Relaxed point defects in GaAl3N4 (Pmn21)

Each is one defect in a periodic cell, named by the atoms that it adds and removes. Nearby atoms may have rearranged, and its site needn't be the most stable one. Unless it was free, the lattice is the bulk crystal's, which may come from another functional.

One interstitial Cu atom (Al24CuGa8N32, charge +3, atomic moments summing to 1.7 μB), loosely relaxed in r2SCAN:
65
Lattice="6.2475 5.4101 -5.039 6.2475 -5.4101 -5.039 -6.2475 5.4101 -5.039" pbc="T T T"
N 6.233 4.497 -13.101
Al 4.673 3.591 -12.556
Al 7.793 3.591 -12.556
N 6.233 0.925 -10.691
N 4.632 3.581 -10.669
N 7.836 3.581 -10.67
N 1.594 9.045 -10.667
N 3.211 0.834 -10.641
N 9.256 0.835 -10.64
N 1.554 3.569 -10.636
N 3.106 6.308 -10.603
Al 1.724 1.699 -10.166
Al 4.702 1.808 -10.063
Al 7.765 1.809 -10.064
Al 1.571 7.28 -10.055
Al 3.131 4.502 -10.03
Ga 6.235 4.497 -10.022
Ga -0.013 9.908 -10.01
Cu -0.012 2.757 -9.202
N -1.503 1.839 -8.19
N 1.476 1.838 -8.189
N 4.693 1.849 -8.173
N 7.776 1.848 -8.173
N 3.116 4.461 -8.155
N -1.531 7.23 -8.174
N 1.503 7.23 -8.174
N 3.109 -0.947 -8.128
N 9.357 -0.947 -8.129
N -0.014 4.465 -8.109
N 6.234 -0.87 -8.044
N 6.234 4.532 -8.05
Al 6.234 0.964 -7.584
Ga -3.107 6.3 -7.566
Ga 3.08 6.299 -7.566
Al 4.682 -1.809 -7.548
Al 7.786 -1.809 -7.547
Ga 3.16 0.88 -7.511
Ga 9.309 0.88 -7.512
Al 4.678 3.625 -7.52
Al 7.789 3.625 -7.52
Al -0.014 6.341 -7.541
Al -0.014 0.829 -7.449
Al -1.652 3.632 -7.446
Al 1.624 3.632 -7.445
N 6.233 1.1 -5.695
N 6.234 -4.409 -5.585
N 4.664 -1.84 -5.599
N -0.014 0.937 -5.595
N 3.114 0.898 -5.564
N -1.603 3.562 -5.594
N 1.574 3.562 -5.595
N 4.627 3.635 -5.628
Ga 6.232 -0.652 -5.187
Al 4.496 -3.709 -5.128
Al 3.088 -0.908 -4.99
Al -1.573 1.79 -4.98
Al 1.545 1.79 -4.979
Al 4.649 1.87 -5.015
Al -3.114 4.476 -4.986
Ga -0.014 4.509 -4.988
Al 3.086 4.476 -4.987
N 3.103 -0.949 -3.115
N -1.549 1.821 -3.081
N 1.521 1.821 -3.08
Al -0.014 0.924 -2.503

One interstitial Cu atom (Al24CuGa8N32, charge -1), loosely relaxed in r2SCAN:
65
Lattice="6.2475 5.4101 -5.039 6.2475 -5.4101 -5.039 -6.2475 5.4101 -5.039" pbc="T T T"
N 6.247 4.529 -13.155
Al 7.764 3.566 -12.573
Al 4.67 3.651 -12.65
N 6.272 0.916 -10.777
N 4.623 3.68 -10.799
N 3.122 0.914 -10.65
N 1.58 3.631 -10.729
N 7.804 3.556 -10.669
N 1.578 9.008 -10.695
N 9.352 0.899 -10.622
N 3.122 6.332 -10.619
Al 4.762 1.88 -10.262
Al 1.507 1.836 -10.145
Al 3.11 4.529 -10.097
Ga 6.221 4.52 -10.057
Al 1.571 7.24 -10.062
Ga 0 9.926 -10.069
Al 7.766 1.78 -10.036
N 5.099 2.2 -8.493
Cu 3.208 2.064 -8.38
N 1.368 1.934 -8.26
N 3.062 -1.147 -8.21
N 9.367 -0.924 -8.224
N -1.54 1.813 -8.163
N 3.119 4.509 -8.186
N 1.503 7.218 -8.179
N -1.531 7.264 -8.165
N 6.273 -0.902 -8.147
N 7.758 1.793 -8.148
N -0.051 4.536 -8.123
N 6.322 4.633 -8.095
Al 4.707 -1.816 -7.563
Al 7.821 -1.757 -7.574
Al 0.005 0.92 -7.553
Al 1.504 3.661 -7.553
Al 4.772 3.744 -7.562
Al -0.012 6.321 -7.602
Al 6.101 0.921 -7.545
Ga 9.349 0.908 -7.548
Al -1.564 3.582 -7.527
Al 7.779 3.574 -7.53
Ga 3.111 6.357 -7.547
Ga 3.662 0.364 -7.082
N 6.209 -4.459 -5.669
N -0.013 0.967 -5.66
N 1.59 3.582 -5.676
N 4.642 3.585 -5.675
N 4.619 -1.848 -5.634
N 6.272 0.982 -5.613
N -1.602 3.592 -5.647
N 3.037 0.811 -5.272
Al 3.108 4.501 -5.066
Al 4.665 -3.621 -5.009
Ga 6.219 -0.877 -5.05
Al -1.568 1.817 -5.029
Al 1.523 1.815 -5.003
Al 4.666 1.788 -5.029
Al -3.14 4.509 -5.024
Ga -0.007 4.517 -5.043
Al 3.07 -1.008 -4.904
N 3.112 -1.01 -3.054
N -1.519 1.821 -3.139
N 1.509 1.885 -3.105
Ga 3.101 0.892 -2.57
Al 0.011 0.973 -2.506

One interstitial Cu atom (Al24CuGa8N32, charge -3), loosely relaxed in r2SCAN:
65
Lattice="6.2475 5.4101 -5.039 6.2475 -5.4101 -5.039 -6.2475 5.4101 -5.039" pbc="T T T"
N 6.284 4.566 -13.184
Al 7.822 3.625 -12.61
Al 4.709 3.701 -12.645
N 3.113 0.89 -10.772
N 6.261 0.946 -10.754
N 1.608 3.695 -10.823
N 4.661 3.698 -10.792
N 7.858 3.562 -10.689
N 1.57 8.982 -10.725
N 9.366 0.899 -10.617
N 3.146 6.333 -10.622
Al 1.507 1.879 -10.302
Al 4.688 1.877 -10.261
Ga 0.001 4.516 -10.077
Al 3.125 4.517 -10.097
Ga 6.269 4.536 -10.097
Al 7.772 1.778 -10.04
Al 1.6 7.237 -10.047
N 4.921 2.086 -8.46
N 1.097 2.167 -8.539
Cu 2.989 1.997 -8.399
N 3.111 -1.213 -8.338
N 9.386 -0.924 -8.252
N 6.273 -0.895 -8.182
N -1.553 1.759 -8.15
N 7.688 1.757 -8.157
N 3.109 4.557 -8.19
N 1.526 7.243 -8.166
N -0.079 4.612 -8.11
N 6.284 4.576 -8.139
N -1.448 7.353 -8.127
Al 7.816 -1.745 -7.638
Ga 9.322 0.908 -7.554
Al 0.103 0.961 -7.585
Al -1.541 3.545 -7.552
Al 1.487 3.704 -7.597
Al 4.707 3.682 -7.601
Al 0.003 6.377 -7.573
Al 4.699 -1.73 -7.539
Al 6.008 0.867 -7.509
Al 7.753 3.529 -7.549
Ga 3.139 6.396 -7.546
Ga 3.46 0.422 -7.008
N 6.211 -4.507 -5.749
N 0.022 0.98 -5.674
N -1.565 3.584 -5.69
N 1.604 3.588 -5.712
N 4.654 3.567 -5.699
N 4.677 -1.912 -5.602
N 6.312 0.978 -5.594
Al 1.618 1.784 -5.08
Al -3.127 4.5 -5.11
Ga 0 4.523 -5.062
Al 3.126 4.493 -5.092
Ga 6.263 4.51 -5.063
Al 4.72 -3.662 -4.991
Al -1.544 1.834 -5.034
Al 4.732 1.786 -4.988
Al 3.15 -1.05 -4.885
N 3.164 0.796 -4.861
N -1.508 1.851 -3.15
N 1.467 1.901 -3.128
N 3.102 -1.14 -3.035
Ga 3.126 0.876 -2.746
Al -0.004 0.948 -2.568

One interstitial Cu atom (Al24CuGa8N32, charge -2, atomic moments summing to 0.6 μB), loosely relaxed in r2SCAN:
65
Lattice="6.2475 5.4101 -5.039 6.2475 -5.4101 -5.039 -6.2475 5.4101 -5.039" pbc="T T T"
N 6.261 4.545 -13.175
Al 4.686 3.665 -12.664
Al 7.787 3.59 -12.599
N 6.263 0.929 -10.785
N 1.582 3.663 -10.779
N 4.644 3.692 -10.817
N 3.116 0.893 -10.733
N 7.826 3.557 -10.69
N 1.581 8.995 -10.713
N 9.354 0.9 -10.626
N 3.139 6.32 -10.625
Al 4.716 1.881 -10.276
Al 1.52 1.86 -10.218
Al 3.117 4.503 -10.097
Ga 6.241 4.522 -10.085
Al 1.594 7.237 -10.061
Al 7.761 1.779 -10.049
N 5.044 2.152 -8.507
N 1.239 2.029 -8.392
Cu 3.118 2.045 -8.391
N 3.076 -1.137 -8.252
N 6.283 -0.899 -8.182
N 9.374 -0.929 -8.249
N -1.562 1.791 -8.166
N 7.731 1.778 -8.161
N 3.115 4.538 -8.19
N 1.516 7.232 -8.181
N -1.503 7.295 -8.172
N -0.064 4.568 -8.128
N 6.303 4.61 -8.123
Al 4.706 -1.759 -7.552
Al 7.818 -1.752 -7.607
Al 0.014 0.939 -7.587
Ga 9.332 0.899 -7.554
Al 1.497 3.676 -7.585
Al 4.742 3.707 -7.589
Al -0.008 6.345 -7.605
Ga 3.127 6.378 -7.553
Al 6.077 0.898 -7.542
Al -1.557 3.568 -7.544
Al 7.768 3.556 -7.545
Ga 3.644 0.424 -7.05
N 6.214 -4.477 -5.711
N 0.011 0.972 -5.686
N -1.589 3.587 -5.669
N 1.598 3.58 -5.704
N 4.654 3.583 -5.692
N 4.644 -1.886 -5.619
N 6.302 0.987 -5.611
Ga 6.225 -0.878 -5.058
N 3.077 0.795 -5.106
Al -3.135 4.513 -5.061
Ga -0.002 4.522 -5.067
Al 3.117 4.497 -5.091
Ga 6.26 4.517 -5.054
Al 4.687 -3.644 -5.01
Al -1.554 1.821 -5.04
Al 1.551 1.813 -5.023
Al 4.692 1.787 -5.037
Al 3.105 -1.037 -4.908
N -1.513 1.85 -3.152
N 3.108 -1.07 -3.057
N 1.489 1.892 -3.12
Ga 3.107 0.875 -2.678
Al 0 0.964 -2.537

One interstitial Cu atom (Al24CuGa8N32, atomic moments summing to 0.7 μB), loosely relaxed in r2SCAN:
65
Lattice="6.2475 5.4101 -5.039 6.2475 -5.4101 -5.039 -6.2475 5.4101 -5.039" pbc="T T T"
N 6.251 4.499 -13.152
Al 4.685 3.603 -12.608
Al 7.81 3.603 -12.594
N 1.682 3.465 -10.877
N 4.661 3.583 -10.72
N 7.869 3.591 -10.708
N 3.149 6.294 -10.67
N 1.598 8.997 -10.715
N 3.14 0.855 -10.633
N 9.385 0.893 -10.619
N 6.243 1.022 -10.586
Al 3.112 4.467 -10.154
Al 1.553 7.208 -10.157
Al 1.577 1.778 -10.104
Al 4.649 1.825 -10.058
Al 7.838 1.829 -10.066
Ga 6.255 4.492 -10.083
Ga 0.006 9.905 -10.079
Cu 1.315 5.258 -8.745
N 3.117 -0.973 -8.183
N 6.258 -0.908 -8.157
N 9.401 -0.943 -8.204
N -1.507 1.821 -8.197
N 1.528 1.78 -8.194
N 4.683 1.827 -8.2
N 7.807 1.831 -8.198
N 3.125 4.417 -8.174
N -1.545 7.234 -8.192
N 1.504 7.239 -8.176
N 6.25 4.491 -8.116
Al 7.835 -1.852 -7.69
Al 6.246 0.926 -7.684
Al 4.697 -1.824 -7.626
Al -0.003 0.889 -7.569
Ga 3.133 0.863 -7.558
Ga 9.387 0.893 -7.581
Al 4.698 3.581 -7.554
Al 7.818 3.595 -7.566
Al -1.59 3.563 -7.488
N -0.023 4.492 -7.548
Ga 3.181 6.325 -7.512
Al 1.572 3.457 -7.4
Al -0.104 6.385 -7.395
N 6.211 1.048 -5.829
N 6.253 -4.482 -5.665
N 4.663 -1.845 -5.721
N 0.01 0.929 -5.678
N 4.658 3.59 -5.669
N 3.142 0.862 -5.597
N -1.652 3.527 -5.594
N 1.666 3.516 -5.551
Ga 6.299 -0.895 -5.368
Ga -0.006 4.492 -5.159
Al 4.689 1.802 -5.064
Al 4.715 -3.601 -5.041
Al 3.16 -0.931 -5.047
Al 1.58 1.733 -5.021
Al -1.556 1.765 -5.036
Al -3.136 4.474 -5.025
Al 3.158 4.494 -5.031
N 3.141 -0.978 -3.153
N 1.527 1.749 -3.164
N -1.503 1.788 -3.148
Al 0.013 0.879 -2.515
Ga 3.122 0.865 -2.518

One interstitial Cu atom (Al24CuGa8N32, charge +2, atomic moments summing to 0.9 μB), loosely relaxed in r2SCAN:
65
Lattice="6.2475 5.4101 -5.039 6.2475 -5.4101 -5.039 -6.2475 5.4101 -5.039" pbc="T T T"
N 6.307 4.544 -13.153
Al 4.676 3.604 -12.592
Al 7.826 3.482 -12.506
N 1.596 3.68 -10.751
N 6.232 0.944 -10.7
N 4.65 3.585 -10.709
N 7.849 3.566 -10.659
N 1.603 8.984 -10.716
N 3.074 0.867 -10.569
N 9.362 0.884 -10.638
N 3.13 6.319 -10.63
Al 1.517 1.959 -10.207
Al 4.686 1.805 -10.069
Al 7.803 1.778 -10.061
Al 3.134 4.525 -10.09
Ga 6.248 4.496 -10.058
Al 1.559 7.202 -10.075
Cu 1.628 0.033 -8.948
N 3.13 -0.992 -8.197
N 9.395 -0.939 -8.199
N -1.549 1.827 -8.201
N 1.495 1.845 -8.2
N 4.739 1.829 -8.187
N 7.77 1.815 -8.179
N 3.118 4.448 -8.202
N -1.528 7.239 -8.156
N 1.518 7.197 -8.183
N 6.24 -0.888 -8.123
N 0 4.519 -8.128
N 6.245 4.513 -8.092
Al 4.712 -1.829 -7.553
Al 7.816 -1.772 -7.596
Al 6.258 0.912 -7.554
Ga 9.36 0.904 -7.554
Al -1.544 3.598 -7.596
Al 1.554 3.635 -7.561
Al 4.673 3.606 -7.585
Al 7.807 3.589 -7.58
Ga 3.126 6.288 -7.559
Al -0.089 0.977 -7.472
Al -0.009 6.306 -7.549
Ga 3.231 0.957 -7.445
N 6.235 -4.446 -5.683
N 4.645 -1.82 -5.667
N 6.233 0.971 -5.663
N -1.521 3.538 -5.71
N 1.603 3.576 -5.674
N 4.603 3.555 -5.689
N 0.003 0.938 -5.624
N 3.121 0.886 -5.543
Al -3.017 4.387 -5.171
Ga 6.163 4.465 -5.189
Al 4.661 -3.605 -5.05
Al 3.126 -0.928 -5.016
Ga 6.23 -0.863 -5.048
Al -1.56 1.79 -5.023
Al 1.558 1.814 -5.02
Al 4.686 1.801 -5.009
Ga 0.02 4.512 -5.043
Al 3.111 4.501 -5.049
N 3.128 -0.949 -3.12
N -1.532 1.819 -3.142
N 1.524 1.84 -3.125
Al -0.007 0.915 -2.546
Ga 3.105 0.897 -2.535

One interstitial Cu atom (Al60CuGa20N80, charge +1), relaxed in r2SCAN:
161
Lattice="-12.4951 0 0 -6.2475 -5.4101 10.078 -6.2475 10.8203 5.039" pbc="T T T"
N -3.124 -0.955 1.903
N -9.366 -0.947 1.89
N -14.021 1.823 1.908
N -10.972 1.82 1.895
N -7.774 1.822 1.907
N -4.722 1.821 1.904
N -12.501 -0.888 1.964
N -6.247 -0.897 1.976
Al -12.495 0.914 2.523
Ga -9.374 0.9 2.526
Al -6.249 0.91 2.524
Ga -3.124 0.894 2.529
Al -14.059 3.6 2.526
Al -10.935 3.597 2.519
Al -7.805 3.6 2.526
Al -4.685 3.6 2.527
N -14.095 -1.819 4.416
N -10.896 -1.767 4.385
N -7.849 -1.822 4.416
N -4.65 -1.824 4.417
N -6.247 0.95 4.415
N -12.495 0.958 4.414
N -14.093 3.586 4.419
N -10.895 3.586 4.411
N -7.845 3.587 4.418
N -4.647 3.585 4.421
N -12.495 6.36 4.416
N -6.246 6.361 4.419
N -17.143 8.999 4.416
N -14.096 8.994 4.415
N -7.845 8.994 4.413
N -15.619 0.891 4.489
N -9.37 0.901 4.489
N -15.619 6.302 4.495
N -9.372 6.299 4.489
N -10.895 8.981 4.452
Al -15.623 -0.91 5.043
Ga -12.507 -0.879 5.043
Al -9.363 -0.894 5.039
Ga -6.246 -0.895 5.044
Al -14.059 1.805 5.035
Al -10.932 1.81 5.04
Al -7.808 1.806 5.035
Al -4.684 1.802 5.036
Al -15.617 4.495 5.038
Ga -12.491 4.508 5.038
Al -9.372 4.493 5.037
Ga -6.247 4.51 5.037
Al -17.179 7.219 5.036
Al -14.057 7.213 5.04
Al -7.811 7.213 5.038
Al -15.619 9.91 5.039
Ga -6.248 9.925 5.04
Al -10.932 7.193 5.065
Ga -12.506 9.915 5.057
Al -9.363 9.895 5.058
N -14.056 -3.566 6.933
N -7.744 -3.566 6.928
N -4.724 -3.582 6.933
N -10.995 -3.524 6.929
N -15.625 -0.943 6.937
N -9.369 -0.944 6.934
N -17.217 1.824 6.929
N -14.018 1.819 6.926
N -10.97 1.827 6.934
N -7.771 1.821 6.928
N -15.612 4.457 6.937
N -9.374 4.46 6.93
N -17.217 7.241 6.935
N -14.017 7.234 6.934
N -10.97 7.227 6.949
N -7.777 7.236 6.93
N -12.5 -0.884 7.009
N -6.244 -0.886 7.01
N -18.745 4.518 7.012
N -12.489 4.52 7.003
Al -17.18 3.598 7.534
Al -14.039 3.594 7.531
Al -7.82 3.596 7.533
Al -18.748 6.329 7.536
Ga -15.616 6.31 7.537
Al -17.182 9.034 7.532
Al -17.183 -1.802 7.559
Al -14.068 -1.784 7.562
Al -10.936 -1.767 7.569
Al -7.8 -1.782 7.562
Ga -15.619 0.903 7.557
Al -12.494 0.919 7.558
Ga -9.371 0.906 7.561
Al -6.245 0.917 7.555
Al -10.933 3.604 7.556
Al -12.497 6.319 7.562
Ga -9.369 6.303 7.563
Al -14.058 9.014 7.56
Al -10.934 9.009 7.564
Al -7.808 9.013 7.561
N -17.137 3.572 9.435
N -14.046 3.556 9.424
N -7.878 3.565 9.432
N -18.752 6.374 9.437
N -15.621 -4.515 9.53
N -12.506 -4.453 9.492
N -6.251 -4.456 9.453
N -17.145 -1.823 9.454
N -14.094 -1.823 9.455
N -10.896 -1.825 9.456
N -7.848 -1.825 9.454
N -18.745 0.949 9.452
N -15.615 0.891 9.528
N -12.488 0.942 9.453
N -9.373 0.887 9.528
N -10.893 3.581 9.451
N -15.622 6.301 9.52
N -9.373 6.3 9.531
N -12.497 6.358 9.457
N -9.366 -4.516 9.564
Al -15.545 4.446 9.988
Ga -18.803 4.476 9.979
Al -17.187 7.307 9.99
Al -17.182 -3.601 10.082
Al -14.076 -3.592 10.104
Al -10.937 -3.592 10.099
Al -7.794 -3.592 10.106
Ga -18.742 -0.9 10.083
Al -15.62 -0.915 10.08
Ga -12.496 -0.9 10.087
Al -9.372 -0.914 10.085
Al -20.311 1.788 10.078
Al -17.179 1.79 10.072
Al -14.046 1.785 10.076
Al -10.931 1.802 10.078
Ga -12.477 4.51 10.079
Al -9.384 4.497 10.078
Al -20.318 7.226 10.076
Al -14.052 7.222 10.07
Al -10.934 7.22 10.078
Cu -17.16 5.417 11.418
N -15.616 -0.963 11.974
N -9.372 -0.956 11.978
N -18.746 -0.905 12.049
N -20.271 1.815 11.972
N -17.219 1.778 11.969
N -14.011 1.81 11.971
N -10.969 1.821 11.973
N -15.576 4.402 11.967
N -21.871 4.458 11.973
N -12.488 4.517 12.047
N -12.492 -0.899 12.053
N -18.779 4.497 12.073
Ga -21.871 0.89 12.603
Al -18.755 0.889 12.6
Ga -15.604 0.874 12.601
Al -12.487 0.903 12.601
Al -20.33 3.584 12.604
Al -14.023 3.579 12.604
Al -10.933 3.597 12.6
Ga -21.888 6.307 12.605
Al -12.477 6.322 12.6
Al -17.181 3.477 12.679
Al -18.847 6.386 12.68
Ga -15.502 6.375 12.696
